Relaxed structures: Pm-3m TbMg(110) on Im-3m W(100)

3 cells of TbMg(110) on 6 of W(100), with [1-11] along [001]; the film is strained by +2.1% and −3.7% in the plane and +0.0% along its normal. The learned potential PET-MAD placed the film on the substrate, for up to three pairs of terminations. DFT then relaxed up to 6 Å on each side of the interface, with the rest of the substrate held and the rest of the film rigid, and the same atoms of each slab alone.

The interface (15 Mg, 15 Tb and 48 W atoms), relaxed in r2SCAN+rVV10:
78
Lattice="6.3177 0 0 0 9.4765 0 0 0 38.4" pbc="T T F"
W 1.586 1.579 7.358
W 4.745 1.579 7.358
W 1.586 4.738 7.358
W 4.745 4.738 7.358
W 1.586 7.897 7.358
W 4.745 7.897 7.358
W 0.002 0.001 8.753
W 3.161 0.001 8.753
W 0.002 3.159 8.753
W 3.161 3.159 8.753
W 0.002 6.318 8.753
W 3.161 6.318 8.753
W 1.58 1.579 10.404
W 4.739 1.579 10.404
W 1.58 4.738 10.404
W 4.739 4.738 10.404
W 1.58 7.897 10.404
W 4.739 7.897 10.404
W 0 0 11.947
W 3.159 0 11.947
W 0 3.159 11.947
W 3.159 3.159 11.947
W 0 6.318 11.947
W 3.159 6.318 11.947
W 1.579 1.582 13.544
W 4.737 1.579 13.546
W 1.58 4.737 13.544
W 4.74 4.739 13.546
W 1.579 7.897 13.542
W 4.738 7.897 13.546
W 0.001 0.001 15.099
W 3.157 0.002 15.1
W 0.001 3.16 15.105
W 3.159 3.159 15.105
W 0.003 6.316 15.1
W 3.159 6.318 15.099
W 1.569 1.586 16.705
W 4.733 1.575 16.726
W 1.591 4.733 16.705
W 4.745 4.744 16.726
W 1.58 7.898 16.718
W 4.739 7.898 16.701
W 0.043 3.167 18.197
W 3.116 3.152 18.197
W 0.021 6.321 18.18
W 3.179 6.334 18.196
W 3.14 9.475 18.18
W 6.3 9.462 18.196
Mg 1.479 1.575 20.078
Mg 1.679 4.745 20.076
Mg 4.742 7.899 20.086
Tb 4.645 1.53 20.219
Tb 4.831 4.788 20.217
Tb 1.584 7.899 20.265
Mg 2.793 0.125 22.819
Mg 0.397 6.188 22.818
Tb 1.608 3.159 22.893
Tb 3.553 6.37 22.944
Tb 5.955 9.427 22.942
Mg 4.767 3.16 23.081
Mg 0.546 1.581 25.571
Tb 3.705 1.581 25.571
Mg 2.652 4.739 25.571
Tb 5.811 4.739 25.571
Tb 1.599 7.898 25.571
Mg 4.758 7.898 25.571
Mg 4.764 3.155 28.2
Mg 0.552 6.314 28.2
Mg 2.658 9.472 28.2
Tb 1.603 3.153 28.292
Tb 3.708 6.311 28.292
Tb 5.814 9.47 28.292
Tb 3.717 1.572 30.807
Tb 5.822 4.731 30.807
Tb 1.611 7.89 30.807
Mg 0.56 1.573 30.958
Mg 2.666 4.731 30.958
Mg 4.772 7.89 30.958

The strained slab of Pm-3m TbMg(110) alone (15 Mg and 15 Tb atoms), relaxed in r2SCAN+rVV10:
30
Lattice="6.3177 0 0 0 9.4765 0 0 0 24" pbc="T T F"
Mg 0.565 1.583 6.585
Mg 2.671 4.74 6.587
Mg 4.774 7.897 6.583
Tb 3.724 1.579 6.834
Tb 5.83 4.74 6.833
Tb 1.615 7.901 6.833
Tb 5.825 0.004 9.265
Tb 1.611 3.162 9.266
Tb 3.723 6.323 9.266
Mg 2.666 0.005 9.403
Mg 4.769 3.164 9.401
Mg 0.564 6.321 9.402
Mg 0.555 1.588 12.003
Tb 3.713 1.588 12.003
Mg 2.66 4.747 12.003
Tb 5.819 4.747 12.003
Tb 1.608 7.905 12.003
Mg 4.766 7.905 12.003
Mg 2.666 0.003 14.633
Mg 4.772 3.162 14.633
Mg 0.56 6.321 14.633
Tb 5.823 0.001 14.724
Tb 1.611 3.16 14.724
Tb 3.717 6.318 14.724
Tb 3.725 1.579 17.239
Tb 5.831 4.738 17.239
Tb 1.619 7.897 17.239
Mg 0.569 1.58 17.39
Mg 2.675 4.738 17.39
Mg 4.78 7.897 17.39
